Relaxed structures: I41/amd MoB(001) on F-43m InSb(100)

9 cells of MoB(001) on 4 of InSb(100), with [100] along [01-1]; the film is strained by −1.2% and −1.2% in the plane and +1.1% along its normal. The learned potential PET-MAD placed the film on the substrate, for up to three pairs of terminations. DFT then relaxed up to 6 Å on each side of the interface, with the rest of the substrate held and the rest of the film rigid, and the same atoms of each slab alone.

The interface (54 B, 28 In, 54 Mo and 28 Sb atoms), relaxed in r2SCAN+rVV10:
164
Lattice="0 9.2313 0 -9.2313 0 0 0 0 46.08" pbc="T T F"
Sb -0.364 2.307 6.548
Sb -4.979 6.922 6.548
In -6.904 2.287 6.573
Sb -4.215 2.307 6.55
Sb -8.83 6.923 6.55
In -2.288 6.902 6.573
In -9.229 4.613 8.243
In -4.61 4.614 8.245
In -9.226 9.23 8.245
In -4.613 9.229 8.243
Sb -6.919 0.013 9.902
Sb -6.92 4.602 9.899
Sb -2.303 4.629 9.902
Sb -2.304 9.218 9.899
In -6.923 2.308 11.515
In -2.308 2.308 11.515
In -6.923 6.923 11.515
In -2.308 6.923 11.515
Sb -4.616 2.308 13.147
Sb 0 2.308 13.147
Sb -4.616 6.923 13.147
Sb 0 6.923 13.147
In -4.616 0 14.779
In 0 0 14.779
In -4.616 4.616 14.779
In 0 4.616 14.779
Sb -6.923 0 16.411
Sb -2.308 0 16.411
Sb -6.923 4.616 16.411
Sb -2.308 4.616 16.411
In -6.923 2.308 18.043
In -2.308 2.308 18.043
In -6.923 6.923 18.043
In -2.308 6.923 18.043
Sb -4.616 2.308 19.675
Sb 0 2.308 19.675
Sb -4.616 6.923 19.675
Sb 0 6.923 19.675
In -4.616 0 21.307
In 0 0 21.307
In -4.616 4.616 21.307
In 0 4.616 21.307
Sb -6.926 0.029 22.942
Sb -2.306 0.029 22.941
Sb -6.878 4.587 22.938
Sb -2.354 4.582 22.937
In -7.062 6.929 24.569
In -2.175 6.926 24.563
In -6.914 2.315 24.691
In -2.325 2.312 24.695
In -0.006 6.271 26.243
In -4.622 1.635 26.253
Sb -0.003 3.167 26.286
Sb -4.615 7.848 26.268
Sb -0.005 0.052 26.384
Sb -4.621 4.769 26.425
B -7.668 0.137 28.23
B -1.573 0.137 28.229
B -4.621 0.15 28.338
B -7.662 3.21 28.342
B -1.579 3.21 28.342
B -7.676 6.295 28.323
B -4.62 6.296 28.287
B -1.565 6.295 28.323
B -4.62 3.2 28.366
Mo -0.005 1.702 28.698
Mo -0.005 4.745 28.69
Mo -6.155 1.672 28.786
Mo -3.085 1.672 28.786
Mo -6.156 4.752 28.773
Mo -3.085 4.752 28.774
Mo -6.15 7.834 28.767
Mo -3.092 7.834 28.768
Mo -0.005 7.82 28.757
Mo -7.71 0.134 30.61
Mo -4.62 0.134 30.645
Mo -1.532 0.134 30.61
Mo -7.714 3.21 30.646
Mo -1.527 3.21 30.646
Mo -7.708 6.285 30.633
Mo -4.621 6.285 30.63
Mo -1.532 6.284 30.633
Mo -4.621 3.213 30.657
B -6.164 1.673 31.312
B -3.077 1.673 31.313
B -0.005 1.673 31.317
B -6.168 4.749 31.311
B -3.073 4.749 31.311
B -0.005 4.751 31.329
B -6.167 7.827 31.311
B -3.075 7.827 31.311
B -0.005 7.821 31.313
B -0.005 0.132 32.349
B -6.165 0.133 32.35
B -3.076 0.133 32.351
B -6.167 3.208 32.363
B -3.075 3.208 32.363
B -0.005 3.211 32.373
B -6.163 6.288 32.355
B -3.078 6.288 32.355
B -0.005 6.286 32.369
Mo -7.7 1.665 33.083
Mo -4.62 1.67 33.088
Mo -1.541 1.665 33.083
Mo -7.698 4.75 33.093
Mo -4.621 4.752 33.083
Mo -1.543 4.75 33.093
Mo -7.699 7.83 33.08
Mo -4.621 7.825 33.081
Mo -1.542 7.83 33.079
Mo -6.159 0.133 34.876
Mo -3.082 0.133 34.876
Mo -0.005 0.133 34.876
Mo -6.159 3.21 34.876
Mo -3.082 3.21 34.876
Mo -0.005 3.21 34.876
Mo -6.159 6.287 34.876
Mo -3.082 6.287 34.876
Mo -0.005 6.287 34.876
B -7.698 1.67 35.588
B -4.621 1.67 35.588
B -1.544 1.67 35.588
B -7.698 4.747 35.588
B -4.621 4.747 35.588
B -1.544 4.747 35.588
B -7.698 7.825 35.588
B -4.621 7.825 35.588
B -1.544 7.825 35.588
B -6.16 1.669 36.654
B -3.083 1.669 36.654
B -0.006 1.669 36.654
B -6.16 4.746 36.654
B -3.083 4.746 36.654
B -0.006 4.746 36.654
B -6.16 7.824 36.654
B -3.083 7.824 36.654
B -0.006 7.824 36.654
Mo -7.698 0.131 37.305
Mo -4.621 0.131 37.305
Mo -1.544 0.131 37.305
Mo -7.698 3.208 37.305
Mo -4.621 3.208 37.305
Mo -1.544 3.208 37.305
Mo -7.698 6.285 37.305
Mo -4.621 6.285 37.305
Mo -1.544 6.285 37.305
Mo -6.159 1.672 39.221
Mo -3.081 1.672 39.221
Mo -0.004 1.672 39.221
Mo -6.159 4.749 39.221
Mo -3.081 4.749 39.221
Mo -0.004 4.749 39.221
Mo -6.159 7.826 39.221
Mo -3.081 7.826 39.221
Mo -0.004 7.826 39.221
B -7.696 0.136 39.556
B -4.619 0.136 39.556
B -1.542 0.136 39.556
B -7.696 3.213 39.556
B -4.619 3.213 39.556
B -1.542 3.213 39.556
B -7.696 6.29 39.556
B -4.619 6.29 39.556
B -1.542 6.29 39.556

The strained slab of I41/amd MoB(001) alone (54 B and 54 Mo atoms), relaxed in r2SCAN+rVV10:
108
Lattice="0 9.2313 0 -9.2313 0 0 0 0 25.6" pbc="T T F"
B -6.936 1.538 7.159
B -3.858 1.538 7.159
B -0.781 1.538 7.159
B -6.936 4.615 7.159
B -3.858 4.615 7.159
B -0.781 4.615 7.159
B -6.936 7.692 7.159
B -3.858 7.692 7.159
B -0.781 7.692 7.159
Mo -8.474 0 7.6
Mo -5.397 0 7.6
Mo -2.32 0 7.6
Mo -8.474 3.077 7.6
Mo -5.397 3.077 7.6
Mo -2.32 3.077 7.6
Mo -8.474 6.154 7.6
Mo -5.397 6.154 7.6
Mo -2.32 6.154 7.6
Mo -6.936 1.538 9.45
Mo -3.858 1.538 9.45
Mo -0.781 1.538 9.45
Mo -6.936 4.615 9.45
Mo -3.858 4.615 9.45
Mo -0.781 4.615 9.45
Mo -6.936 7.692 9.45
Mo -3.858 7.692 9.45
Mo -0.781 7.692 9.45
B -8.474 0 10.139
B -5.397 0 10.139
B -2.32 0 10.139
B -8.474 3.077 10.139
B -5.397 3.077 10.139
B -2.32 3.077 10.139
B -8.474 6.154 10.139
B -5.397 6.154 10.139
B -2.32 6.154 10.139
B -8.474 1.538 11.185
B -5.397 1.538 11.185
B -2.32 1.538 11.185
B -8.474 4.615 11.185
B -5.397 4.615 11.185
B -2.32 4.615 11.185
B -8.474 7.692 11.185
B -5.397 7.692 11.185
B -2.32 7.692 11.185
Mo -6.936 0 11.901
Mo -3.858 0 11.901
Mo -0.781 0 11.901
Mo -6.936 3.077 11.901
Mo -3.858 3.077 11.901
Mo -0.781 3.077 11.901
Mo -6.936 6.154 11.901
Mo -3.858 6.154 11.901
Mo -0.781 6.154 11.901
Mo -8.474 1.538 13.699
Mo -5.397 1.538 13.699
Mo -2.32 1.538 13.699
Mo -8.474 4.615 13.699
Mo -5.397 4.615 13.699
Mo -2.32 4.615 13.699
Mo -8.474 7.692 13.699
Mo -5.397 7.692 13.699
Mo -2.32 7.692 13.699
B -6.936 3.076 14.411
B -3.859 3.076 14.411
B -0.782 3.076 14.411
B -6.936 6.153 14.411
B -3.859 6.153 14.411
B -0.782 6.153 14.411
B -6.936 9.23 14.411
B -3.859 9.23 14.411
B -0.782 9.23 14.411
B -8.475 3.075 15.477
B -5.398 3.075 15.477
B -2.321 3.075 15.477
B -8.475 6.152 15.477
B -5.398 6.152 15.477
B -2.321 6.152 15.477
B -8.475 9.229 15.477
B -5.398 9.229 15.477
B -2.321 9.229 15.477
Mo -6.936 1.536 16.128
Mo -3.858 1.536 16.128
Mo -0.781 1.536 16.128
Mo -6.936 4.613 16.128
Mo -3.858 4.613 16.128
Mo -0.781 4.613 16.128
Mo -6.936 7.691 16.128
Mo -3.858 7.691 16.128
Mo -0.781 7.691 16.128
Mo -8.473 0 18.044
Mo -5.396 0 18.044
Mo -2.319 0 18.044
Mo -8.473 3.077 18.044
Mo -5.396 3.077 18.044
Mo -2.319 3.077 18.044
Mo -8.473 6.154 18.044
Mo -5.396 6.154 18.044
Mo -2.319 6.154 18.044
B -6.934 1.541 18.379
B -3.857 1.541 18.379
B -0.78 1.541 18.379
B -6.934 4.618 18.379
B -3.857 4.618 18.379
B -0.78 4.618 18.379
B -6.934 7.695 18.379
B -3.857 7.695 18.379
B -0.78 7.695 18.379

The interface (54 B, 28 In, 54 Mo and 28 Sb atoms), relaxed in r2SCAN+rVV10:
164
Lattice="0 9.2313 0 -9.2313 0 0 0 0 48" pbc="T T F"
Sb -9.226 2.305 6.523
Sb -4.61 6.92 6.523
In -9.227 0.554 8.63
In -9.225 4.045 8.634
In -4.611 5.17 8.63
In -4.609 8.661 8.634
Sb -6.917 0.003 10.159
Sb -2.305 0.004 10.161
Sb -6.92 4.62 10.161
Sb -2.301 4.619 10.159
In -6.903 2.314 11.819
In -2.329 2.313 11.818
In -6.944 6.929 11.818
In -2.288 6.929 11.819
Sb -4.616 2.308 13.441
Sb 0 2.308 13.441
Sb -4.616 6.923 13.441
Sb 0 6.923 13.441
In -4.616 0 15.073
In 0 0 15.073
In -4.616 4.616 15.073
In 0 4.616 15.073
Sb -6.923 0 16.705
Sb -2.308 0 16.705
Sb -6.923 4.616 16.705
Sb -2.308 4.616 16.705
In -6.923 2.308 18.337
In -2.308 2.308 18.337
In -6.923 6.923 18.337
In -2.308 6.923 18.337
Sb -4.616 2.308 19.968
Sb 0 2.308 19.968
Sb -4.616 6.923 19.968
Sb 0 6.923 19.968
In -4.616 0 21.6
In 0 0 21.6
In -4.616 4.616 21.6
In 0 4.616 21.6
Sb -6.923 0 23.232
Sb -2.308 0 23.232
Sb -6.923 4.616 23.232
Sb -2.308 4.616 23.232
In -6.928 2.268 24.866
In -2.308 2.35 24.861
In -2.315 6.881 24.863
In -6.927 6.963 24.867
Sb -4.615 2.274 26.502
Sb -0.006 2.279 26.508
Sb -4.619 6.949 26.511
Sb -0.009 6.955 26.505
In -8.454 4.619 28.065
In -5.407 4.605 28.064
In -3.848 0 28.184
In -0.786 0 28.184
Sb -6.933 0.001 28.361
Sb -2.315 4.619 28.41
B -6.934 1.58 30.223
B -3.871 4.618 30.24
B -0.764 4.617 30.242
B -6.933 7.655 30.223
B -3.861 1.567 30.328
B -0.774 1.566 30.328
B -3.861 7.669 30.328
B -0.774 7.669 30.328
B -6.934 4.618 30.352
Mo -2.317 0.002 30.625
Mo -8.482 0.002 30.681
Mo -5.384 0.002 30.681
Mo -8.463 3.095 30.736
Mo -5.404 3.096 30.735
Mo -2.318 3.074 30.741
Mo -8.463 6.14 30.735
Mo -5.404 6.141 30.736
Mo -2.318 6.161 30.741
Mo -6.934 1.526 32.582
Mo -3.855 1.523 32.612
Mo -0.781 1.523 32.612
Mo -6.934 4.617 32.634
Mo -3.852 4.618 32.59
Mo -0.784 4.618 32.591
Mo -6.934 7.71 32.582
Mo -3.855 7.712 32.613
Mo -0.781 7.713 32.613
B -8.476 0.002 33.285
B -5.391 0.002 33.285
B -2.318 0.002 33.313
B -8.472 3.07 33.28
B -5.395 3.07 33.279
B -2.318 3.067 33.28
B -8.472 6.165 33.279
B -5.395 6.165 33.28
B -2.318 6.169 33.28
B -8.467 1.543 34.325
B -5.4 1.543 34.325
B -2.318 1.537 34.342
B -8.478 4.618 34.319
B -5.389 4.618 34.319
B -2.318 4.618 34.314
B -8.467 7.693 34.325
B -5.4 7.693 34.325
B -2.318 7.698 34.342
Mo -6.934 0.002 35.052
Mo -3.859 0.002 35.066
Mo -0.777 0.002 35.066
Mo -6.934 3.084 35.057
Mo -3.857 3.086 35.051
Mo -0.779 3.086 35.051
Mo -3.857 6.149 35.051
Mo -0.779 6.149 35.052
Mo -6.934 6.151 35.057
Mo -8.472 1.541 36.842
Mo -5.395 1.541 36.842
Mo -2.318 1.541 36.842
Mo -8.472 4.618 36.842
Mo -5.395 4.618 36.842
Mo -2.318 4.618 36.842
Mo -8.472 7.695 36.842
Mo -5.395 7.695 36.842
Mo -2.318 7.695 36.842
B -6.934 0.001 37.554
B -3.857 0.001 37.554
B -0.78 0.001 37.554
B -6.934 3.078 37.554
B -3.857 3.078 37.554
B -0.78 3.078 37.554
B -6.934 6.155 37.554
B -3.857 6.155 37.554
B -0.78 6.155 37.554
B -8.473 0 38.62
B -5.396 0 38.62
B -2.319 0 38.62
B -8.473 3.077 38.62
B -5.396 3.077 38.62
B -2.319 3.077 38.62
B -8.473 6.154 38.62
B -5.396 6.154 38.62
B -2.319 6.154 38.62
Mo -6.934 1.539 39.271
Mo -3.857 1.539 39.271
Mo -0.78 1.539 39.271
Mo -6.934 4.616 39.271
Mo -3.857 4.616 39.271
Mo -0.78 4.616 39.271
Mo -6.934 7.693 39.271
Mo -3.857 7.693 39.271
Mo -0.78 7.693 39.271
Mo -8.472 0.003 41.186
Mo -5.395 0.003 41.186
Mo -2.317 0.003 41.186
Mo -8.472 3.08 41.186
Mo -5.395 3.08 41.186
Mo -2.317 3.08 41.186
Mo -8.472 6.157 41.186
Mo -5.395 6.157 41.186
Mo -2.317 6.157 41.186
B -6.932 1.544 41.522
B -3.855 1.544 41.522
B -0.778 1.544 41.522
B -6.932 4.621 41.522
B -3.855 4.621 41.522
B -0.778 4.621 41.522
B -6.932 7.698 41.522
B -3.855 7.698 41.522
B -0.778 7.698 41.522
